Relaxed surfaces of PtCu (R-3m)

Miller indices refer to the conventional cell with roughly a = 2.7 Å, c = 12.7 Å. A slab's termination, or an adsorbate's site, needn't be the most stable one. Unless it was free, the lattice is the bulk crystal's, which may come from another functional.

A (01-12) slab (4 Cu and 4 Pt atoms), relaxed in r2SCAN:
8
Lattice="2.7201 0 0 0 4.5301 0 0 0 20.8489" pbc="T T F"
Pt 0 0.002 7.134
Cu 1.36 2.238 7.131
Cu 0 1.445 9.319
Pt 1.36 3.704 9.328
Cu 1.36 0.636 11.529
Pt 0 2.906 11.52
Pt 1.36 2.078 13.715
Cu 0 4.373 13.718

A (01-12) slab with O added as an adsorbate (16 Cu, 1 O and 16 Pt atoms), relaxed in r2SCAN with the first 16 atoms held:
33
Lattice="5.4403 4.5301 0 -5.4403 4.5301 0 0 0 20.8489" pbc="T T F"
Pt 0 0.002 5.884
Cu -1.36 2.238 5.881
Cu 1.36 2.238 5.881
Pt -2.72 4.532 5.884
Pt 0 4.532 5.884
Pt 2.72 4.532 5.884
Cu -1.36 6.768 5.881
Cu 1.36 6.768 5.881
Cu 0 1.445 8.069
Pt -4.08 3.704 8.078
Pt -1.36 3.704 8.078
Pt 1.36 3.704 8.078
Pt 4.08 3.704 8.078
Cu -2.72 5.975 8.069
Cu 0 5.975 8.069
Cu 2.72 5.975 8.069
Pt -2.696 2.891 10.286
Pt 0 2.894 10.261
Pt 2.696 2.891 10.286
Cu -4.076 5.156 10.292
Cu -1.36 5.163 10.254
Cu 1.36 5.163 10.254
Cu 4.076 5.156 10.292
Pt 0 7.447 10.283
Cu 0 4.358 12.442
Pt -1.352 6.555 12.44
Pt 1.352 6.555 12.44
Pt -1.416 2.059 12.515
Pt 1.416 2.059 12.515
Cu -2.69 4.332 12.451
Cu 2.69 4.332 12.451
Cu 0 8.754 12.574
O 0 1.232 13.69

A (01-12) slab with O added as an adsorbate (16 Cu, 1 O and 16 Pt atoms), relaxed in r2SCAN with the first 16 atoms held:
33
Lattice="5.4403 4.5301 0 -5.4403 4.5301 0 0 0 20.8489" pbc="T T F"
Pt 0 0.002 5.884
Cu -1.36 2.238 5.881
Cu 1.36 2.238 5.881
Pt -2.72 4.532 5.884
Pt 0 4.532 5.884
Pt 2.72 4.532 5.884
Cu -1.36 6.768 5.881
Cu 1.36 6.768 5.881
Cu 0 1.445 8.069
Pt -4.08 3.704 8.078
Pt -1.36 3.704 8.078
Pt 1.36 3.704 8.078
Pt 4.08 3.704 8.078
Cu -2.72 5.975 8.069
Cu 0 5.975 8.069
Cu 2.72 5.975 8.069
Cu -4.08 5.175 10.241
Cu 1.36 5.161 10.248
Pt -2.729 2.917 10.288
Pt -0.002 2.907 10.271
Pt 2.722 2.907 10.271
Cu -1.372 5.156 10.261
Cu 4.092 5.156 10.261
Pt 0.009 7.447 10.288
Pt -1.366 1.997 12.428
Pt -1.354 6.527 12.428
Pt 1.36 2.049 12.452
Cu -0.012 4.302 12.46
Cu 2.732 4.302 12.46
Pt 1.36 6.474 12.453
Cu -2.662 4.186 12.72
Cu -0.058 8.716 12.72
O -4.08 5.024 13.665

A (01-12) slab with O2H added as an adsorbate (16 Cu, 1 H, 2 O and 16 Pt atoms), relaxed in r2SCAN with the first 16 atoms held:
35
Lattice="5.4403 4.5301 0 -5.4403 4.5301 0 0 0 20.8489" pbc="T T F"
Pt 0 0.002 5.884
Cu -1.36 2.238 5.881
Cu 1.36 2.238 5.881
Pt -2.72 4.532 5.884
Pt 0 4.532 5.884
Pt 2.72 4.532 5.884
Cu -1.36 6.768 5.881
Cu 1.36 6.768 5.881
Cu 0 1.445 8.069
Pt -4.08 3.704 8.078
Pt -1.36 3.704 8.078
Pt 1.36 3.704 8.078
Pt 4.08 3.704 8.078
Cu -2.72 5.975 8.069
Cu 0 5.975 8.069
Cu 2.72 5.975 8.069
Pt -2.72 2.905 10.248
Pt -0.032 2.882 10.298
Pt 2.719 2.909 10.262
Cu -4.082 5.17 10.257
Cu -1.357 5.17 10.26
Cu 1.368 5.156 10.305
Cu 4.07 5.157 10.3
Pt 0.031 7.413 10.296
Cu -2.717 4.428 12.416
Cu 0.011 4.42 12.437
Cu -0.011 8.951 12.427
Pt 1.37 2.078 12.452
Pt -1.324 2.165 12.508
Cu 2.717 4.325 12.452
Pt -1.37 6.614 12.454
Pt 1.321 6.698 12.508
O 2.728 6.431 14.109
O 2.674 4.983 14.509
H 3.53 4.889 14.958

A (01-12) slab with O2H added as an adsorbate (16 Cu, 1 H, 2 O and 16 Pt atoms), relaxed in r2SCAN with the first 16 atoms held:
35
Lattice="5.4403 4.5301 0 -5.4403 4.5301 0 0 0 20.8489" pbc="T T F"
Pt 0 0.002 5.884
Cu -1.36 2.238 5.881
Cu 1.36 2.238 5.881
Pt -2.72 4.532 5.884
Pt 0 4.532 5.884
Pt 2.72 4.532 5.884
Cu -1.36 6.768 5.881
Cu 1.36 6.768 5.881
Cu 0 1.445 8.069
Pt -4.08 3.704 8.078
Pt -1.36 3.704 8.078
Pt 1.36 3.704 8.078
Pt 4.08 3.704 8.078
Cu -2.72 5.975 8.069
Cu 0 5.975 8.069
Cu 2.72 5.975 8.069
Pt -2.713 2.927 10.271
Pt 0.038 2.895 10.305
Pt 2.723 2.902 10.258
Cu -4.075 5.158 10.274
Cu -1.364 5.156 10.304
Cu 1.372 5.17 10.256
Cu 4.084 5.174 10.254
Pt -0.018 7.41 10.277
Cu 0.018 4.381 12.442
Cu 2.719 4.383 12.429
Cu -0.039 8.924 12.416
Pt -1.383 2.081 12.45
Pt 1.319 2.07 12.492
Cu -2.743 4.322 12.527
Pt 1.385 6.588 12.45
Pt -1.284 6.672 12.479
O -3.346 5.561 14.135
O -2.027 6.164 14.542
H -2.325 6.982 14.969

A (01-12) slab with O2H added as an adsorbate (16 Cu, 1 H, 2 O and 16 Pt atoms), relaxed in r2SCAN with the first 16 atoms held:
35
Lattice="5.4403 4.5301 0 -5.4403 4.5301 0 0 0 20.8489" pbc="T T F"
Pt 0 0.002 5.884
Cu -1.36 2.238 5.881
Cu 1.36 2.238 5.881
Pt -2.72 4.532 5.884
Pt 0 4.532 5.884
Pt 2.72 4.532 5.884
Cu -1.36 6.768 5.881
Cu 1.36 6.768 5.881
Cu 0 1.445 8.069
Pt -4.08 3.704 8.078
Pt -1.36 3.704 8.078
Pt 1.36 3.704 8.078
Pt 4.08 3.704 8.078
Cu -2.72 5.975 8.069
Cu 0 5.975 8.069
Cu 2.72 5.975 8.069
Pt -0.009 7.424 10.248
Pt -2.705 2.881 10.285
Pt -0.003 2.895 10.253
Pt 2.681 2.876 10.301
Cu -4.088 5.161 10.297
Cu -1.373 5.16 10.275
Cu 1.355 5.161 10.275
Cu 4.069 5.158 10.287
Cu -2.723 4.428 12.435
Cu -0.015 4.436 12.413
Cu 2.704 4.425 12.433
Cu -0.013 8.931 12.379
Pt -1.397 2.152 12.499
Pt -1.356 6.66 12.455
Pt 1.332 6.651 12.462
Pt 1.36 2.135 12.552
O 0.846 1.837 14.475
O -0.627 1.999 14.602
H -0.872 1.128 14.954
